Relaxed surfaces of CaIrGe2 (Immm)

Miller indices refer to the conventional cell with roughly a = 4.4 Å, b = 9.0 Å, c = 16.0 Å. A slab's termination, or an adsorbate's site, needn't be the most stable one. Unless it was free, the lattice is the bulk crystal's, which may come from another functional.

A (001) slab with Ca2 beyond the crystal's formula (Ca10Ge16Ir8), relaxed in r2SCAN:
34
Lattice="4.3807 0 0 0 8.8644 0 0 0 30.971" pbc="T T F"
Ca 0 2.058 7.858
Ca 0 6.807 7.858
Ge 2.19 0 8.673
Ge 2.19 4.432 8.816
Ir 2.19 2.234 9.831
Ir 2.19 6.631 9.831
Ge 0 3.111 10.731
Ge 0 5.754 10.731
Ca 0 0 10.777
Ca 2.19 4.432 12.21
Ge 2.19 1.355 12.289
Ge 2.19 7.509 12.289
Ir 0 2.208 13.126
Ir 0 6.656 13.126
Ge 0 0 14.191
Ge 0 4.432 14.221
Ca 2.19 2.264 15.485
Ca 2.19 6.6 15.485
Ge 0 4.432 16.75
Ge 0 0 16.78
Ir 0 2.208 17.845
Ir 0 6.656 17.845
Ge 2.19 1.355 18.682
Ge 2.19 7.509 18.682
Ca 2.19 4.432 18.761
Ca 0 0 20.194
Ge 0 3.111 20.24
Ge 0 5.754 20.24
Ir 2.19 2.234 21.14
Ir 2.19 6.631 21.14
Ge 2.19 4.432 22.155
Ge 2.19 0 22.298
Ca 0 2.058 23.113
Ca 0 6.807 23.113

A (001) slab with Ca2Ge8 beyond the crystal's formula (Ca6Ge16Ir4), relaxed in r2SCAN:
26
Lattice="4.3807 0 0 0 8.8644 0 0 0 26.2613" pbc="T T F"
Ge 0 2.352 7.525
Ge 0 6.512 7.525
Ca 2.19 4.432 8.23
Ge 2.19 1.285 8.355
Ge 2.19 7.579 8.355
Ca 0 0 9.902
Ge 0 3.155 10.063
Ge 0 5.709 10.063
Ir 2.19 2.207 10.733
Ir 2.19 6.657 10.733
Ge 2.19 4.432 11.823
Ge 2.19 0 11.878
Ca 0 2.155 13.131
Ca 0 6.709 13.131
Ge 2.19 0 14.383
Ge 2.19 4.432 14.438
Ir 2.19 2.207 15.528
Ir 2.19 6.657 15.528
Ge 0 3.155 16.198
Ge 0 5.709 16.198
Ca 0 0 16.359
Ge 2.19 1.285 17.907
Ge 2.19 7.579 17.907
Ca 2.19 4.432 18.031
Ge 0 2.352 18.736
Ge 0 6.512 18.736

A (001) slab with Ca2Ge2 beyond the crystal's formula (Ca18Ge34Ir16), relaxed in r2SCAN:
68
Lattice="8.7614 0 0 0 8.8644 0 0 0 30.971" pbc="T T F"
Ca 0 2.077 7.838
Ca 0 6.794 7.856
Ca 4.381 6.897 7.87
Ge 4.381 1.619 8.076
Ge 2.222 8.862 8.68
Ge 6.539 8.862 8.68
Ge 1.814 4.436 8.918
Ge 6.947 4.436 8.918
Ir 2.232 2.213 9.823
Ir 6.529 2.213 9.823
Ir 2.2 6.648 9.84
Ir 6.561 6.648 9.84
Ge 4.381 3.162 10.642
Ge 0 3.031 10.744
Ge 0 5.78 10.741
Ge 4.381 5.777 10.696
Ca 0 0 10.792
Ca 4.381 8.854 10.802
Ca 2.193 4.424 12.215
Ca 6.569 4.424 12.215
Ge 2.196 1.354 12.275
Ge 6.566 1.354 12.275
Ge 2.192 7.516 12.288
Ge 6.569 7.516 12.288
Ir 0 2.196 13.143
Ir 4.381 2.214 13.096
Ir 0 6.653 13.126
Ir 4.381 6.651 13.117
Ge 4.381 0.004 14.192
Ge 0 4.429 14.235
Ge 4.381 4.428 14.215
Ge 0 8.855 14.198
Ca 2.21 2.262 15.485
Ca 6.552 2.262 15.485
Ca 2.21 6.603 15.486
Ca 6.552 6.603 15.486
Ge 0 4.436 16.736
Ge 0 0.01 16.773
Ge 4.381 4.436 16.755
Ge 4.381 8.86 16.779
Ir 0 2.212 17.845
Ir 0 6.668 17.828
Ir 4.381 2.214 17.854
Ir 4.381 6.65 17.875
Ge 2.192 1.349 18.683
Ge 6.569 1.349 18.683
Ge 2.196 7.51 18.696
Ge 6.566 7.51 18.696
Ca 2.193 4.44 18.756
Ca 6.569 4.44 18.756
Ca 0 0 20.179
Ca 4.381 0.011 20.169
Ge 0 3.085 20.23
Ge 0 5.833 20.227
Ge 4.381 3.087 20.275
Ge 4.381 5.702 20.329
Ir 2.2 2.217 21.131
Ir 6.561 2.217 21.131
Ir 2.232 6.651 21.148
Ir 6.529 6.651 21.148
Ge 1.814 4.429 22.053
Ge 6.947 4.429 22.053
Ge 2.222 0.002 22.291
Ge 6.539 0.002 22.291
Ge 4.381 7.245 22.895
Ca 4.381 1.967 23.101
Ca 0 2.07 23.115
Ca 0 6.788 23.133

A (001) slab with Ca4Ge2 beyond the crystal's formula (Ca20Ge34Ir16), relaxed in r2SCAN:
70
Lattice="8.7614 0 0 0 8.8644 0 0 0 33.5569" pbc="T T F"
Ge 0 0 7.923
Ca 2.007 2.263 9.011
Ca 6.755 2.263 9.011
Ca 2.007 6.601 9.011
Ca 6.755 6.601 9.011
Ge 4.381 4.432 9.896
Ge 4.381 0 10.104
Ge 0 4.432 10.088
Ge 0 0 10.325
Ir 4.381 2.209 10.997
Ir 4.381 6.656 10.997
Ir 0 2.241 11.254
Ir 0 6.624 11.254
Ge 2.232 1.334 12.008
Ge 6.53 1.334 12.008
Ca 2.227 4.432 12.041
Ca 6.535 4.432 12.041
Ge 2.232 7.53 12.008
Ge 6.53 7.53 12.008
Ca 0 0 13.519
Ca 4.381 0 13.491
Ge 4.381 3.062 13.504
Ge 4.381 5.802 13.504
Ge 0 3.106 13.655
Ge 0 5.758 13.655
Ir 2.204 2.226 14.408
Ir 6.557 2.226 14.408
Ir 2.204 6.638 14.408
Ir 6.557 6.638 14.408
Ge 2.189 0 15.517
Ge 6.572 0 15.517
Ge 2.223 4.432 15.484
Ge 6.539 4.432 15.484
Ca 0 2.165 16.807
Ca 4.381 2.165 16.75
Ca 0 6.7 16.807
Ca 4.381 6.7 16.75
Ge 2.191 0 18.04
Ge 6.57 0 18.04
Ge 2.158 4.432 18.073
Ge 6.603 4.432 18.073
Ir 2.176 2.226 19.149
Ir 6.585 2.226 19.149
Ir 2.176 6.638 19.149
Ir 6.585 6.638 19.149
Ge 4.381 3.106 19.902
Ge 4.381 5.758 19.902
Ca 4.381 0 20.038
Ca 0 0 20.066
Ge 0 3.062 20.053
Ge 0 5.802 20.053
Ge 2.149 1.334 21.549
Ge 6.613 1.334 21.549
Ca 2.154 4.432 21.516
Ca 6.607 4.432 21.516
Ge 2.149 7.53 21.549
Ge 6.613 7.53 21.549
Ir 4.381 2.241 22.303
Ir 4.381 6.624 22.303
Ir 0 2.209 22.56
Ir 0 6.656 22.56
Ge 4.381 0 23.232
Ge 0 0 23.453
Ge 4.381 4.432 23.469
Ge 0 4.432 23.661
Ca 2.374 2.263 24.546
Ca 6.387 2.263 24.546
Ca 2.374 6.601 24.546
Ca 6.387 6.601 24.546
Ge 4.381 0 25.634

A (001) slab with Ge4 beyond the crystal's formula (Ca16Ge36Ir16), relaxed in r2SCAN:
68
Lattice="8.7614 0 0 0 8.8644 0 0 0 30.971" pbc="T T F"
Ca 0 2.084 7.829
Ca 0 6.781 7.829
Ge 4.381 1.748 8.184
Ge 4.381 7.117 8.184
Ge 2.232 0 8.669
Ge 6.529 0 8.669
Ge 1.75 4.432 8.976
Ge 7.012 4.432 8.976
Ir 2.24 2.202 9.827
Ir 6.521 2.202 9.827
Ir 2.24 6.662 9.827
Ir 6.521 6.662 9.827
Ge 0 3.004 10.739
Ge 4.381 3.142 10.676
Ge 4.381 5.723 10.676
Ge 0 5.86 10.739
Ca 0 0 10.785
Ca 4.381 0 10.837
Ca 2.184 4.432 12.216
Ca 6.577 4.432 12.216
Ge 2.193 1.354 12.272
Ge 6.568 1.354 12.272
Ge 2.193 7.51 12.272
Ge 6.568 7.51 12.272
Ir 0 2.206 13.136
Ir 4.381 2.214 13.097
Ir 0 6.659 13.136
Ir 4.381 6.651 13.097
Ge 0 0 14.196
Ge 4.381 0 14.199
Ge 0 4.432 14.238
Ge 4.381 4.432 14.21
Ca 2.221 2.257 15.485
Ca 6.54 2.257 15.485
Ca 2.221 6.607 15.485
Ca 6.54 6.607 15.485
Ge 0 4.432 16.733
Ge 0 0 16.775
Ge 4.381 0 16.772
Ge 4.381 4.432 16.761
Ir 0 2.206 17.835
Ir 0 6.659 17.835
Ir 4.381 2.214 17.874
Ir 4.381 6.651 17.874
Ge 2.193 1.354 18.699
Ge 6.568 1.354 18.699
Ge 2.193 7.51 18.699
Ge 6.568 7.51 18.699
Ca 2.184 4.432 18.755
Ca 6.577 4.432 18.755
Ca 4.381 0 20.134
Ca 0 0 20.186
Ge 0 3.004 20.232
Ge 0 5.86 20.232
Ge 4.381 3.142 20.295
Ge 4.381 5.723 20.295
Ir 2.24 2.202 21.144
Ir 6.521 2.202 21.144
Ir 2.24 6.662 21.144
Ir 6.521 6.662 21.144
Ge 1.75 4.432 21.995
Ge 7.012 4.432 21.995
Ge 2.232 0 22.302
Ge 6.529 0 22.302
Ge 4.381 1.748 22.787
Ge 4.381 7.117 22.787
Ca 0 2.084 23.142
Ca 0 6.781 23.142

A (001) slab with Ca4Ge4 beyond the crystal's formula (Ca20Ge36Ir16), relaxed in r2SCAN:
72
Lattice="8.7614 0 0 0 8.8644 0 0 0 33.5569" pbc="T T F"
Ge 0 4.432 7.795
Ge 0 0 7.92
Ca 2.001 2.276 8.917
Ca 6.76 2.276 8.917
Ca 2.001 6.588 8.917
Ca 6.76 6.588 8.917
Ge 4.381 4.432 9.937
Ge 4.381 0 10.056
Ge 0 4.432 10.189
Ge 0 0 10.309
Ir 4.381 2.228 10.963
Ir 4.381 6.637 10.963
Ir 0 2.23 11.269
Ir 0 6.634 11.269
Ge 2.253 1.34 11.991
Ge 6.508 1.34 11.991
Ge 2.253 7.524 11.991
Ge 6.508 7.524 11.991
Ca 2.228 4.432 12.111
Ca 6.534 4.432 12.111
Ca 0 0 13.513
Ca 4.381 0 13.489
Ge 4.381 3.055 13.502
Ge 4.381 5.81 13.502
Ge 0 3.095 13.674
Ge 0 5.769 13.674
Ir 2.208 2.223 14.406
Ir 6.553 2.223 14.406
Ir 2.208 6.641 14.406
Ir 6.553 6.641 14.406
Ge 2.181 0 15.517
Ge 6.58 0 15.517
Ge 2.232 4.432 15.489
Ge 6.529 4.432 15.489
Ca 4.381 2.163 16.746
Ca 4.381 6.702 16.746
Ca 0 2.163 16.81
Ca 0 6.702 16.81
Ge 2.199 0 18.04
Ge 6.562 0 18.04
Ge 2.149 4.432 18.068
Ge 6.613 4.432 18.068
Ir 2.172 2.223 19.151
Ir 6.589 2.223 19.151
Ir 2.172 6.641 19.151
Ir 6.589 6.641 19.151
Ge 4.381 3.095 19.883
Ge 4.381 5.769 19.883
Ca 4.381 0 20.044
Ca 0 0 20.068
Ge 0 3.055 20.055
Ge 0 5.81 20.055
Ca 2.153 4.432 21.446
Ca 6.609 4.432 21.446
Ge 2.128 1.34 21.566
Ge 6.634 1.34 21.566
Ge 2.128 7.524 21.566
Ge 6.634 7.524 21.566
Ir 4.381 2.23 22.288
Ir 4.381 6.634 22.288
Ir 0 2.228 22.594
Ir 0 6.637 22.594
Ge 4.381 0 23.248
Ge 4.381 4.432 23.368
Ge 0 0 23.501
Ge 0 4.432 23.62
Ca 2.38 2.276 24.64
Ca 6.382 2.276 24.64
Ca 2.38 6.588 24.64
Ca 6.382 6.588 24.64
Ge 4.381 0 25.637
Ge 4.381 4.432 25.762
